Relaxed structures from a DFT study of interstitial H in amorphous In-Ga-Zn oxide (In:Ga:Zn = 2:1:2)

They can include metastable forms and reference structures, such as a clean host or a free molecule. Learned potentials proposed many of the starting structures, and made any amorphous part.

A periodic cell (Ga14HIn28O91Zn28, charge +1), relaxed in HSE06:
162
Lattice="12.618 0 0 0 12.618 0 0 0 12.618" pbc="T T T"
In 1.647 9.377 0.1
Zn 5.78 4.29 0.159
Ga 6.819 7.238 0.281
O 11.318 5.909 0.745
In 10.717 7.982 0.697
O 9.507 9.861 0.719
O 4.344 3.151 0.753
O 7.6 3.694 0.795
In 9.391 4.948 0.792
O 2.941 7.909 0.865
O 12.26 12.554 0.968
O 5.593 6.025 1.059
Zn 5.28 1.57 1.221
O 12.37 9.308 1.19
O 6.511 8.734 1.268
O 1.358 5.149 1.441
O 7.143 11.562 1.377
Ga 8.276 0.453 1.498
Ga 7.875 9.889 1.645
In 10.935 11.171 1.605
O 1.81 1.935 1.688
Zn 2.778 3.665 1.79
In 4.267 9.345 1.799
O 2.216 10.521 2.026
Zn 12.428 1.566 2.107
O 6.987 1.527 2.253
Zn 12.265 4.835 2.329
Zn 2.428 6.586 2.346
O 11.383 3.116 2.418
O 9.692 0.015 2.532
O 4.408 0.459 2.554
In 2.268 12.612 2.642
Ga 7.554 3.29 2.704
O 10.258 7.662 2.694
O 8.87 4.869 2.791
Zn 5.958 11.889 2.96
Zn 5.345 5.602 3.146
In 0.762 9.435 3.141
O 3.428 4.913 3.177
O 4.014 7.725 3.275
O 8.501 9.762 3.358
O 5.221 10.153 3.438
O 1.164 7.442 3.633
O 11.524 10.477 3.556
O 0.504 0.515 3.722
Ga 9.71 6.217 3.671
O 6.221 3.918 3.803
Zn 10.446 3.346 4.057
O 11.318 5.398 4.07
Zn 8.908 0.576 4.243
O 8.62 2.536 4.184
Zn 4.46 1.39 4.27
O 6.313 6.836 4.304
In 10.229 8.978 4.314
Ga 5.423 8.501 4.372
O 7.271 12.049 4.525
O 3.083 12.511 4.706
Ga 2.89 4.375 4.849
Ga 7.831 10.351 4.948
Zn 2.908 7.509 4.953
O 1.312 10.247 4.978
In 11.988 12 4.97
O 1.091 4.506 5.153
In 0.076 6.472 5.246
O 9.185 7.175 5.171
O 3.258 2.639 5.294
O 10.178 0.25 5.649
In 7.152 3.234 5.635
O 6.787 9.065 5.615
O 5.731 1.61 5.714
Ga 7.465 6.798 5.736
In 3.244 10.714 5.74
Zn 2.047 1.042 5.821
O 11.576 8.303 5.84
O 4.136 8.802 5.78
O 3.604 5.719 5.896
O 10.765 3.295 6.026
O 9.384 10.059 5.969
Zn 6.306 12.443 6.184
O 8.142 5.021 6.256
O 1.557 7.467 6.401
In 0.128 3.45 6.617
O 0.354 1.32 6.713
In 0.621 9.327 6.805
O 4.966 11.208 6.835
Zn 9.943 1.781 6.941
O 12.022 11.148 6.916
Zn 5.147 5.629 7.022
In 10.025 5.084 7.081
O 12.096 5.514 7.14
Zn 5.538 9.228 7.141
In 4.432 2.471 7.21
O 6.426 7.048 7.237
Zn 9.547 11.597 7.258
O 8.094 2.208 7.388
O 5.95 3.926 7.421
Zn 2.598 6.284 7.542
In 10.232 8.711 7.538
O 3.069 0.867 7.609
O 2.2 10.396 7.612
O 7.577 12.006 7.578
Ga 12.301 0.029 7.94
O 2.936 3.639 8.175
O 10.536 0.431 8.375
O 10.117 6.819 8.367
Zn 4.43 12.226 8.359
O 12.231 8.488 8.625
Ga 7.426 0.991 8.662
Ga 12.171 6.559 8.73
O 5.536 1.214 8.752
O 0.314 3.235 8.775
O 9.846 3.906 8.795
In 7.695 3.99 8.787
O 4.247 6.242 8.794
O 9.382 10.047 8.808
H 0.789 4.049 9.01
O 6.019 9.185 9.004
In 1.98 1.817 9.112
O 1.407 6.249 9.057
Zn 7.532 10.578 9.083
O 0.84 0.017 9.361
In 6.119 7.081 9.36
In 2.18 10.671 9.599
O 7.727 5.86 9.713
In 3.586 4.564 9.957
O 8.229 12.556 9.963
O 7.403 2.437 10.124
O 4.062 11.436 10.061
Ga 10.009 0.197 10.253
O 11.653 5.664 10.319
O 3.083 8.833 10.301
In 11.326 3.442 10.405
Ga 2.155 7.3 10.374
In 9.598 6.288 10.498
Zn 12.05 9.005 10.54
O 3.178 2.509 10.648
In 5.31 2.143 10.677
O 5.446 4.224 10.827
O 11.232 1.416 10.868
In 5.125 9.656 10.906
O 7.253 10.338 11.126
O 0.768 10.391 11.107
O 10.754 11.339 11.061
O 10.376 8.24 11.205
Zn 9.306 9.966 11.153
O 2.783 5.844 11.398
O 5.652 7.576 11.417
O 9.661 4.134 11.543
In 12.605 12.425 11.533
O 0.531 3.551 11.588
O 0.727 7.659 11.551
Zn 7.173 12.192 11.737
Zn 8.394 2.635 11.812
O 1.994 0.331 11.881
Zn 3.744 12.203 11.931
O 5.463 0.608 12.051
In 0.492 5.556 12.135
Zn 1.87 2.236 12.283
O 8.606 0.827 12.393
Zn 4.124 6.702 12.495
O 8.556 6.732 12.589
O 4.041 10.345 12.581

A periodic cell (Ga14HIn28O91Zn28, charge -1), relaxed in r2SCAN:
162
Lattice="12.618 0 0 0 12.618 0 0 0 12.618" pbc="T T T"
O 8.595 6.726 0.021
O 3.982 10.495 0.008
Zn 5.903 4.337 0.097
In 1.638 9.38 0.176
Ga 6.859 7.254 0.32
H 12.203 2.148 0.422
O 4.482 3.159 0.647
O 7.671 3.651 0.746
In 10.67 7.918 0.711
O 9.48 9.825 0.717
In 9.452 4.885 0.78
O 11.368 5.857 0.767
O 2.984 7.897 0.874
O 12.413 12.275 0.928
O 5.647 6.022 1.095
Zn 5.318 1.574 1.24
O 12.347 9.219 1.248
O 6.504 8.753 1.309
O 1.366 5.046 1.386
O 7.15 11.589 1.407
Ga 8.305 0.472 1.467
In 10.947 11.08 1.646
Zn 2.92 3.604 1.692
Ga 7.874 9.91 1.67
O 1.995 1.89 1.754
In 4.271 9.375 1.819
Zn 12.263 1.467 2.007
O 2.23 10.466 2.098
O 7.046 1.55 2.277
Zn 12.287 4.734 2.323
Zn 2.436 6.525 2.294
O 9.755 0.058 2.481
O 11.294 3.094 2.513
O 4.455 0.48 2.6
Ga 7.602 3.329 2.718
O 8.748 4.956 2.74
O 10.225 7.653 2.728
In 2.264 12.599 2.684
Zn 5.975 11.919 2.999
O 3.455 4.886 3.097
Zn 5.359 5.628 3.172
In 0.723 9.399 3.186
O 4.091 7.703 3.269
O 8.492 9.791 3.399
O 0.38 0.425 3.509
O 5.218 10.184 3.484
O 1.204 7.394 3.598
O 11.487 10.443 3.62
Ga 9.692 6.179 3.669
O 6.213 3.909 3.803
O 11.297 5.369 4.078
Zn 8.919 0.644 4.191
O 8.66 2.608 4.233
Zn 10.601 3.283 4.242
Zn 4.437 1.407 4.315
O 6.373 6.831 4.344
Ga 5.458 8.5 4.393
In 10.2 8.944 4.38
O 7.281 12.11 4.546
O 3.049 12.521 4.732
Ga 2.896 4.356 4.787
Zn 2.941 7.478 4.924
O 1.272 10.279 4.997
Ga 7.807 10.4 4.987
In 12.045 12.036 5.011
O 1.094 4.481 5.106
In 0.1 6.425 5.226
O 9.202 7.08 5.23
O 3.219 2.628 5.322
O 10.161 0.293 5.601
In 7.083 3.194 5.656
O 3.683 5.745 5.733
O 6.758 9.121 5.655
In 3.244 10.695 5.72
O 5.635 1.628 5.809
Ga 7.485 6.726 5.81
O 4.141 8.79 5.783
O 11.575 8.242 5.861
Zn 2.078 1.015 5.954
O 9.339 10.028 6.031
O 10.993 3.298 6.133
Zn 6.251 12.474 6.203
O 0.248 0.948 6.431
O 8.129 4.96 6.423
O 1.586 7.431 6.368
In 0.611 9.29 6.812
In 0.479 3.519 6.888
O 4.915 11.25 6.878
Zn 10.045 1.838 6.959
In 10.145 5.094 7.031
Zn 5.098 5.694 7.006
O 11.852 11.005 6.964
Zn 9.535 11.683 7.096
O 12.227 5.52 7.203
Zn 5.498 9.246 7.174
O 8.141 2.21 7.346
O 6.43 7.063 7.271
In 4.234 2.574 7.396
O 5.841 3.948 7.441
Zn 2.496 6.066 7.453
O 7.595 11.972 7.52
In 10.263 8.783 7.624
O 2.213 10.35 7.588
O 2.909 0.961 7.766
O 2.572 4.047 7.806
Ga 12.251 12.591 7.902
O 10.465 0.376 8.338
O 10.196 6.819 8.349
Zn 4.36 12.322 8.379
Ga 7.439 1 8.598
O 5.59 1.198 8.721
O 0.085 2.563 8.672
In 7.71 4.067 8.675
O 12.242 8.549 8.681
O 9.862 3.985 8.784
O 4.234 6.283 8.768
Ga 12.231 6.603 8.758
O 5.95 9.211 9.03
O 9.216 9.835 9.005
O 1.458 6.43 9.071
Zn 7.459 10.605 9.059
In 6.099 7.087 9.414
O 0.713 12.367 9.352
In 1.761 1.665 9.542
In 2.129 10.648 9.578
O 7.743 5.89 9.725
O 3.54 2.609 9.892
In 3.473 4.656 9.878
O 8.155 12.544 9.931
O 7.476 2.509 10.065
O 3.979 11.508 10.073
Ga 9.948 0.148 10.209
In 11.439 3.396 10.21
O 11.723 5.653 10.314
Ga 2.191 7.379 10.42
O 3.118 8.904 10.372
In 9.651 6.222 10.454
Zn 12.049 9.024 10.61
In 5.43 2.269 10.666
O 5.429 4.39 10.809
O 11.142 1.383 10.861
In 5.093 9.729 10.959
O 10.69 11.275 11.009
Zn 9.255 9.873 11.081
O 0.802 3.602 11.24
O 10.401 8.183 11.221
O 0.783 10.393 11.188
O 7.183 10.362 11.165
O 2.798 5.895 11.423
O 1.936 0.704 11.532
O 9.793 4.11 11.507
O 5.666 7.617 11.472
In 12.508 12.374 11.489
O 0.74 7.689 11.593
Zn 8.527 2.627 11.725
Zn 7.117 12.216 11.717
Zn 3.662 12.362 11.863
O 5.439 0.666 12.023
In 0.525 5.54 12.07
O 8.583 0.817 12.344
Zn 4.178 6.661 12.521
Zn 1.187 2.238 12.61

A periodic cell (Ga14HIn28O91Zn28, charge -1), relaxed in HSE06:
162
Lattice="12.618 0 0 0 12.618 0 0 0 12.618" pbc="T T T"
O 8.574 6.735 0.004
Zn 5.885 4.33 0.122
In 1.603 9.372 0.193
Ga 6.845 7.262 0.3
H 12.175 2.046 0.406
O 4.484 3.17 0.721
In 10.667 7.922 0.71
O 9.492 9.829 0.72
O 7.67 3.661 0.753
In 9.417 4.922 0.753
O 11.347 5.861 0.769
O 2.976 7.912 0.859
O 12.406 12.209 0.915
O 5.636 6.038 1.078
Zn 5.326 1.572 1.25
O 6.512 8.762 1.277
O 12.352 9.188 1.269
O 1.364 5.072 1.394
O 7.163 11.59 1.398
Ga 8.311 0.47 1.461
Zn 2.899 3.602 1.72
Ga 7.878 9.909 1.657
In 10.94 11.068 1.67
O 1.988 1.87 1.763
In 4.263 9.378 1.796
Zn 12.291 1.443 2.027
O 2.228 10.465 2.095
O 7.07 1.554 2.28
Zn 12.28 4.733 2.32
Zn 2.434 6.542 2.307
O 9.75 0.043 2.476
O 4.459 0.478 2.617
O 11.372 3.07 2.575
Ga 7.627 3.327 2.724
O 8.802 4.927 2.73
O 10.216 7.653 2.717
In 2.277 12.591 2.701
Zn 5.984 11.909 2.985
O 3.444 4.887 3.128
Zn 5.356 5.616 3.171
In 0.73 9.406 3.193
O 4.068 7.719 3.257
O 8.501 9.791 3.382
O 5.242 10.165 3.431
O 0.392 0.359 3.508
O 1.201 7.41 3.617
O 11.486 10.42 3.627
Ga 9.706 6.177 3.657
O 6.257 3.923 3.815
O 11.308 5.385 4.09
Zn 8.919 0.635 4.183
O 8.678 2.603 4.247
Zn 4.432 1.407 4.331
Zn 10.623 3.292 4.269
O 6.346 6.837 4.342
Ga 5.438 8.508 4.375
In 10.193 8.931 4.374
O 7.278 12.097 4.548
O 3.046 12.522 4.747
Ga 2.897 4.373 4.819
Zn 2.937 7.489 4.931
O 1.265 10.271 5.007
Ga 7.804 10.385 4.961
In 12.045 12.007 5.016
O 1.104 4.501 5.164
In 0.098 6.435 5.233
O 9.178 7.09 5.189
O 3.22 2.64 5.333
O 10.167 0.269 5.588
O 6.735 9.132 5.631
In 7.11 3.194 5.66
O 5.65 1.642 5.808
O 3.688 5.762 5.751
Ga 7.48 6.723 5.788
O 4.123 8.826 5.761
In 3.211 10.711 5.755
O 11.562 8.234 5.856
Zn 2.066 1.033 5.959
O 9.322 10.01 6.019
O 11.014 3.307 6.172
Zn 6.25 12.474 6.198
O 0.248 0.871 6.444
O 8.146 4.965 6.41
O 1.577 7.435 6.372
In 0.603 9.272 6.808
Zn 10.07 1.811 6.935
In 0.492 3.589 6.947
O 4.897 11.266 6.876
Zn 5.116 5.687 7.013
O 11.826 10.949 6.957
In 10.141 5.086 7.059
Zn 9.513 11.671 7.082
O 12.209 5.545 7.21
Zn 5.493 9.267 7.153
O 6.444 7.064 7.256
O 8.167 2.22 7.353
In 4.248 2.584 7.375
O 5.862 3.94 7.44
Zn 2.521 6.095 7.471
O 7.585 11.989 7.527
In 10.266 8.788 7.614
O 2.175 10.356 7.598
O 2.921 0.99 7.764
O 2.62 4.062 7.821
Ga 12.254 12.512 7.897
O 10.482 0.351 8.315
O 10.18 6.834 8.336
Zn 4.359 12.339 8.381
Ga 7.444 1.017 8.597
O 5.59 1.215 8.713
O 0.13 2.614 8.7
In 7.711 4.07 8.683
O 12.228 8.55 8.679
O 9.854 4.029 8.825
O 4.264 6.274 8.774
Ga 12.228 6.617 8.764
O 5.942 9.216 9.014
O 9.212 9.836 8.981
O 1.454 6.453 9.063
Zn 7.46 10.612 9.058
O 0.716 12.347 9.346
In 6.113 7.112 9.39
In 1.768 1.63 9.526
In 2.131 10.629 9.588
O 7.734 5.897 9.714
O 3.504 2.61 9.95
In 3.505 4.651 9.879
O 8.174 12.571 9.923
O 7.462 2.519 10.059
O 3.967 11.503 10.06
Ga 9.969 0.141 10.172
In 11.444 3.401 10.239
O 11.713 5.672 10.309
O 3.123 8.891 10.348
In 9.65 6.211 10.421
Ga 2.187 7.374 10.425
In 5.418 2.262 10.647
Zn 12.043 9.022 10.608
O 11.156 1.373 10.827
O 5.422 4.356 10.83
In 5.089 9.729 10.945
O 10.705 11.27 10.97
Zn 9.264 9.874 11.057
O 7.169 10.385 11.135
O 10.394 8.176 11.226
O 0.792 10.381 11.193
O 0.728 3.632 11.311
O 2.803 5.89 11.402
O 5.669 7.627 11.446
O 1.917 0.693 11.516
O 9.791 4.114 11.514
In 12.502 12.365 11.495
O 0.74 7.681 11.596
Zn 8.512 2.638 11.726
Zn 7.124 12.234 11.706
Zn 3.662 12.356 11.849
O 5.43 0.684 12.015
In 0.505 5.558 12.091
O 8.576 0.831 12.347
Zn 4.173 6.683 12.497
Zn 1.166 2.218 12.611
O 4.002 10.494 12.612

A periodic cell (Ga14HIn28O91Zn28, charge -1), relaxed in r2SCAN:
162
Lattice="12.618 0 0 0 12.618 0 0 0 12.618" pbc="T T T"
Zn 5.6 4.368 0.012
In 1.661 9.402 0.086
Ga 6.852 7.19 0.32
O 4.191 3.151 0.584
O 7.345 3.79 0.598
In 9.428 4.791 0.816
O 11.334 5.839 0.815
In 10.689 7.907 0.762
O 9.463 9.736 0.762
O 2.971 7.939 0.854
O 12.437 12.526 1.042
O 5.543 6.042 1.08
Zn 5.323 1.723 1.174
O 12.367 9.306 1.166
O 6.522 8.704 1.303
O 7.202 11.593 1.32
Ga 8.334 0.518 1.422
In 10.96 11.147 1.44
O 1.381 5.198 1.48
H 9.358 3.017 1.635
O 1.893 1.935 1.668
Ga 7.866 9.888 1.688
Zn 2.747 3.701 1.793
In 4.312 9.376 1.797
O 2.251 10.496 2.018
Zn 12.552 1.538 2.137
O 7.03 1.559 2.172
Zn 2.49 6.629 2.347
O 9.744 0.015 2.411
Zn 12.307 4.861 2.416
O 4.488 0.5 2.451
In 2.359 12.596 2.549
Ga 7.728 3.323 2.566
O 11.671 3.084 2.672
O 8.58 5.196 2.716
O 10.39 7.702 2.805
Zn 6.027 11.957 2.932
O 3.486 4.938 3.142
Zn 5.459 5.528 3.112
In 0.737 9.458 3.134
O 3.993 7.81 3.287
O 8.488 9.765 3.415
O 5.327 10.19 3.422
O 11.528 10.525 3.519
O 1.158 7.455 3.616
O 6.278 3.828 3.68
Ga 9.669 6.254 3.673
O 0.703 0.544 3.782
O 11.24 5.384 4.125
Zn 9.005 0.624 4.158
Zn 4.523 1.42 4.177
O 8.708 2.593 4.157
Zn 10.604 3.214 4.205
O 6.267 6.815 4.348
Ga 5.434 8.524 4.375
In 10.248 9.055 4.385
O 7.324 12.106 4.514
O 3.224 12.5 4.637
Ga 2.873 4.401 4.798
Zn 2.902 7.557 4.946
O 1.287 10.317 4.994
Ga 7.821 10.395 5
In 12.101 12.011 4.984
O 1.08 4.523 5.144
O 3.256 2.642 5.169
In 0.06 6.493 5.236
O 9.189 7.166 5.244
O 10.282 0.262 5.491
Zn 1.978 1.055 5.546
In 7.176 3.211 5.549
O 6.797 9.067 5.636
O 5.73 1.613 5.664
O 3.577 5.763 5.842
Ga 7.454 6.814 5.766
O 4.147 8.837 5.783
In 3.256 10.762 5.763
O 11.563 8.335 5.899
O 10.848 3.335 6.117
O 9.356 10.11 6.083
Zn 6.325 12.478 6.183
O 8.101 5.01 6.35
O 1.554 7.513 6.376
O 0.368 1.221 6.576
In 0.251 3.474 6.759
In 0.617 9.365 6.846
O 5.009 11.227 6.849
In 10.076 5.191 6.994
Zn 5.107 5.668 6.979
O 11.98 11.139 6.986
Zn 9.58 11.89 7.049
In 4.359 2.47 7.124
O 12.161 5.565 7.16
Zn 5.535 9.24 7.165
O 8.063 2.21 7.341
O 5.86 3.936 7.32
O 6.4 7.06 7.254
Zn 10.043 2.166 7.46
Zn 2.55 6.274 7.491
O 3.038 0.868 7.556
O 2.264 10.354 7.642
O 7.629 12.002 7.559
In 10.242 8.807 7.656
Ga 12.235 0.114 7.935
O 2.775 3.702 7.99
Zn 4.398 12.258 8.346
O 10.486 0.504 8.357
O 10.151 6.83 8.397
In 7.663 4.051 8.621
Ga 7.453 0.997 8.65
O 5.549 1.215 8.681
O 0.07 2.854 8.729
O 9.85 3.863 8.673
O 12.253 8.512 8.677
O 4.198 6.288 8.755
Ga 12.195 6.565 8.759
In 1.864 1.845 9.017
O 6.02 9.19 9.014
O 1.445 6.331 9.058
O 9.327 9.842 9.143
Zn 7.572 10.619 9.106
In 6.098 7.059 9.383
O 0.798 12.581 9.366
In 2.132 10.768 9.62
O 7.728 5.847 9.693
In 3.423 4.588 9.839
O 7.394 2.5 10.028
O 8.174 12.531 9.991
O 4.064 11.47 10.057
In 11.435 3.427 10.339
O 11.701 5.653 10.336
Ga 2.176 7.342 10.392
O 3.042 8.918 10.429
O 3.164 2.518 10.496
In 9.602 6.252 10.534
In 5.293 2.205 10.567
Zn 12.077 8.93 10.606
O 5.341 4.304 10.674
Ga 9.758 0.305 10.854
In 5.128 9.671 10.909
O 11.202 1.415 10.981
O 0.688 10.422 11.125
Zn 9.303 9.878 11.193
O 7.206 10.332 11.176
O 10.431 8.174 11.273
O 9.692 4.164 11.444
O 2.777 5.855 11.397
O 5.665 7.565 11.443
In 0.006 12.492 11.548
O 0.606 3.529 11.624
O 0.745 7.661 11.585
O 10.601 11.428 11.568
Zn 8.243 2.828 11.743
Zn 7.035 12.156 11.762
O 2.045 0.353 11.857
Zn 3.791 12.254 11.922
O 5.47 0.705 12.013
In 0.507 5.54 12.155
O 8.581 0.945 12.286
Zn 2.037 2.279 12.259
Zn 4.119 6.72 12.483
O 8.588 6.682 12.612
O 4.119 10.431 12.608

A periodic cell (Ga14HIn28O91Zn28, charge -1), relaxed in HSE06:
162
Lattice="12.618 0 0 0 12.618 0 0 0 12.618" pbc="T T T"
Zn 5.605 4.357 0.045
In 1.638 9.389 0.09
Ga 6.855 7.189 0.306
O 4.204 3.146 0.622
O 7.358 3.784 0.621
In 9.44 4.785 0.809
O 11.334 5.847 0.807
O 2.962 7.95 0.845
In 10.697 7.911 0.759
O 9.487 9.751 0.763
O 12.381 12.528 1.011
O 5.537 6.052 1.064
Zn 5.322 1.698 1.186
O 12.377 9.294 1.179
O 6.547 8.702 1.284
O 7.219 11.594 1.317
Ga 8.346 0.52 1.416
O 1.384 5.198 1.47
In 10.962 11.138 1.471
H 9.431 3.026 1.583
O 1.906 1.905 1.68
Ga 7.88 9.887 1.679
Zn 2.745 3.693 1.804
In 4.305 9.372 1.781
O 2.246 10.508 2.014
Zn 12.564 1.518 2.141
O 7.051 1.565 2.165
O 9.741 0.006 2.413
Zn 12.303 4.854 2.406
Zn 2.478 6.63 2.351
O 4.497 0.499 2.492
Ga 7.716 3.336 2.571
In 2.38 12.588 2.594
O 11.713 3.074 2.71
O 8.608 5.174 2.716
O 10.368 7.707 2.787
Zn 6.04 11.941 2.926
Zn 5.44 5.531 3.118
In 0.755 9.455 3.137
O 3.466 4.934 3.167
O 3.978 7.82 3.277
O 8.507 9.783 3.405
O 5.335 10.173 3.381
O 11.541 10.501 3.523
O 1.153 7.458 3.627
O 6.282 3.84 3.695
Ga 9.673 6.257 3.666
O 0.701 0.501 3.78
O 8.7 2.596 4.149
O 11.252 5.407 4.118
Zn 8.993 0.623 4.152
Zn 4.52 1.429 4.21
Zn 10.59 3.229 4.199
O 6.255 6.83 4.337
Ga 5.423 8.534 4.362
In 10.247 9.043 4.378
O 7.317 12.096 4.522
O 3.215 12.499 4.668
Ga 2.87 4.409 4.829
Zn 2.897 7.565 4.954
O 1.304 10.286 4.992
Ga 7.833 10.39 4.989
In 12.086 11.999 4.969
O 3.264 2.656 5.198
O 1.086 4.533 5.197
In 0.056 6.494 5.247
O 9.169 7.189 5.211
O 10.281 0.246 5.471
Zn 1.993 1.068 5.59
In 7.185 3.22 5.553
O 6.784 9.084 5.615
O 5.74 1.626 5.684
Ga 7.447 6.811 5.742
O 4.141 8.857 5.767
In 3.238 10.762 5.788
O 3.583 5.771 5.857
O 11.552 8.334 5.897
O 10.823 3.347 6.12
O 9.36 10.099 6.078
Zn 6.32 12.475 6.186
O 8.113 5.021 6.307
O 1.541 7.511 6.38
O 0.374 1.262 6.592
In 0.204 3.481 6.762
In 0.605 9.359 6.837
O 4.989 11.237 6.855
In 10.051 5.183 7.022
Zn 5.113 5.666 6.999
O 12.015 11.157 6.953
Zn 9.578 11.89 7.039
In 4.381 2.481 7.144
Zn 5.538 9.252 7.148
O 12.126 5.572 7.157
O 6.41 7.065 7.238
O 5.887 3.941 7.33
O 8.054 2.218 7.355
Zn 10.028 2.169 7.466
Zn 2.554 6.275 7.5
O 3.042 0.897 7.567
In 10.228 8.784 7.644
O 2.236 10.35 7.648
O 7.627 12.011 7.561
Ga 12.25 0.117 7.92
O 2.842 3.71 8.031
O 10.503 0.503 8.328
O 10.132 6.826 8.399
Zn 4.386 12.272 8.353
Ga 7.446 0.999 8.655
O 5.545 1.22 8.696
O 0.102 2.911 8.742
O 9.833 3.858 8.678
In 7.654 4.036 8.653
O 12.228 8.509 8.664
O 4.22 6.286 8.769
Ga 12.186 6.563 8.755
In 1.868 1.87 9.017
O 1.434 6.355 9.049
O 6.009 9.188 9.005
O 9.316 9.818 9.119
Zn 7.576 10.622 9.103
In 6.114 7.078 9.364
O 0.807 12.592 9.352
In 2.124 10.759 9.62
O 7.725 5.85 9.675
In 3.462 4.587 9.86
O 7.382 2.494 10.046
O 4.045 11.459 10.05
O 8.181 12.542 9.983
O 11.691 5.654 10.329
In 11.443 3.429 10.351
Ga 2.17 7.339 10.389
O 3.038 8.912 10.42
O 3.156 2.514 10.511
In 9.596 6.243 10.537
In 5.282 2.19 10.58
Zn 12.073 8.917 10.595
O 5.347 4.27 10.706
Ga 9.763 0.304 10.844
In 5.124 9.669 10.896
O 11.205 1.413 10.952
O 0.695 10.409 11.122
Zn 9.315 9.879 11.168
O 7.193 10.343 11.153
O 10.426 8.165 11.28
O 9.693 4.17 11.432
O 2.784 5.859 11.382
O 5.677 7.573 11.424
O 10.609 11.421 11.506
In 12.609 12.477 11.534
O 0.582 3.536 11.649
O 0.743 7.649 11.584
Zn 8.252 2.824 11.757
Zn 7.038 12.159 11.764
O 2.019 0.338 11.854
Zn 3.77 12.237 11.913
O 5.456 0.696 12.014
In 0.502 5.54 12.157
O 8.591 0.933 12.281
Zn 2.013 2.258 12.262
Zn 4.123 6.748 12.461
O 8.582 6.66 12.596
O 4.139 10.421 12.601

A periodic cell (Ga14HIn28O91Zn28, charge -1), relaxed in r2SCAN:
162
Lattice="12.618 0 0 0 12.618 0 0 0 12.618" pbc="T T T"
Zn 5.602 4.388 0.104
O 8.549 6.823 0.066
O 4.442 10.569 0.127
Ga 6.775 7.222 0.461
O 4.233 3.061 0.696
O 7.511 3.715 0.716
In 9.327 4.949 0.719
O 11.258 5.885 0.716
In 10.643 7.948 0.694
O 9.473 9.886 0.784
O 12.243 12.559 0.894
O 2.782 7.996 0.966
O 12.291 9.312 1.129
Zn 5.333 1.562 1.231
O 5.548 6.005 1.152
Ga 8.316 0.453 1.529
O 1.269 5.093 1.475
O 6.486 8.716 1.475
O 7.133 11.595 1.458
O 1.812 1.915 1.65
Ga 7.836 9.903 1.709
In 10.997 11.148 1.669
Zn 2.675 3.734 1.785
In 4.052 9.475 1.878
Zn 12.384 1.556 2.035
O 7.029 1.564 2.245
O 2.271 10.68 2.192
O 11.333 3.106 2.345
Zn 12.158 4.89 2.282
Zn 2.409 6.571 2.337
O 9.733 0.03 2.585
O 4.432 0.542 2.625
Ga 7.539 3.348 2.675
O 8.745 4.932 2.73
O 10.22 7.644 2.717
In 2.267 0.066 2.777
In 0.832 9.375 3.004
Zn 5.896 11.884 3.01
O 3.42 4.928 3.13
Zn 5.339 5.616 3.143
O 3.964 7.772 3.337
O 8.546 9.814 3.389
O 0.987 7.318 3.481
O 0.371 0.497 3.594
O 5.041 10.23 3.647
O 11.644 10.492 3.608
Ga 9.629 6.205 3.674
O 6.169 3.895 3.788
Zn 10.505 3.285 4.072
O 11.218 5.315 4.07
O 8.62 2.598 4.178
Zn 8.822 0.638 4.264
In 10.296 8.999 4.295
Zn 4.402 1.446 4.354
O 6.335 6.795 4.35
Ga 5.411 8.445 4.419
O 7.239 12.057 4.55
Ga 2.939 4.385 4.816
O 3.056 12.568 4.793
O 1.695 9.671 4.9
Zn 2.822 7.616 5.014
Ga 7.828 10.356 4.974
In 11.864 12.172 4.983
In 0.025 6.42 5.176
O 9.191 7.134 5.232
O 1.148 4.487 5.314
O 3.314 2.705 5.353
In 3.457 10.636 5.522
In 7.081 3.239 5.632
O 6.807 9.048 5.64
O 10.053 0.311 5.701
O 5.697 1.607 5.801
O 3.656 5.755 5.82
Ga 7.465 6.758 5.814
O 11.631 8.281 5.779
O 4.235 8.686 5.916
O 9.392 10.051 5.947
O 10.862 3.259 6.017
Zn 6.306 12.456 6.24
O 8.14 4.97 6.347
Zn 2.059 0.437 6.352
O 1.494 7.255 6.394
O 0.231 1.091 6.538
In 0.228 3.287 6.757
In 0.798 9.307 6.799
O 11.909 11.035 6.84
O 4.977 11.209 6.892
Zn 9.937 1.874 7.048
In 10.117 5.084 7.022
Zn 5.013 5.772 7.121
O 12.178 5.485 7.233
Zn 5.588 9.225 7.227
O 2.009 11.233 7.184
Zn 9.553 11.57 7.242
In 4.331 2.591 7.259
Zn 2.178 5.646 7.276
O 6.469 7.032 7.339
O 8.037 2.186 7.357
In 10.247 8.639 7.41
O 5.879 4.021 7.455
O 7.597 11.961 7.605
O 3.029 1.073 7.938
Ga 12.216 12.548 7.879
O 2.92 3.994 8.086
O 10.018 6.787 8.313
O 2.385 9.011 8.285
O 10.484 0.411 8.393
Zn 4.398 12.256 8.393
O 12.156 8.497 8.563
Ga 7.429 0.974 8.663
O 9.867 3.768 8.653
In 7.708 4.023 8.687
O 5.552 1.195 8.762
O 0.223 2.873 8.797
Ga 12.348 6.601 8.766
O 9.516 10.019 8.775
O 4.293 6.5 8.966
O 1.565 6.29 9.136
O 6.106 9.207 9.089
Zn 7.653 10.571 9.147
Ga 2.824 7.639 9.336
In 2.064 10.751 9.322
O 0.657 12.469 9.363
In 1.773 1.698 9.504
In 6.279 7.1 9.484
O 7.793 5.788 9.815
In 3.431 4.715 10.002
O 3.972 11.3 10.028
O 8.216 12.542 9.994
O 7.443 2.47 10.082
Zn 11.508 9.578 10.106
In 11.324 3.417 10.213
Ga 10.004 0.206 10.275
O 11.714 5.69 10.283
In 9.678 6.348 10.454
In 5.354 2.247 10.614
O 3.219 2.645 10.617
O 5.403 4.329 10.772
O 11.23 1.387 10.935
O 3.207 8.498 10.915
O 0.712 10.251 10.925
In 5.16 9.657 11.015
O 10.718 11.247 11.001
O 10.337 8.301 11.176
O 7.273 10.377 11.215
Zn 9.166 9.947 11.407
O 2.048 0.447 11.549
O 9.695 4.119 11.467
O 5.752 7.592 11.521
In 0.022 12.301 11.522
O 0.391 3.566 11.695
O 2.758 5.576 11.719
Zn 8.395 2.65 11.789
Zn 7.113 12.248 11.768
Zn 3.725 12.117 11.876
O 5.428 0.682 12.005
In 0.616 5.73 12.082
In 1.21 8.569 12.18
Zn 3.91 7.01 12.261
O 8.604 0.829 12.405
Zn 2.569 2.124 12.445
H 0 3.201 12.501
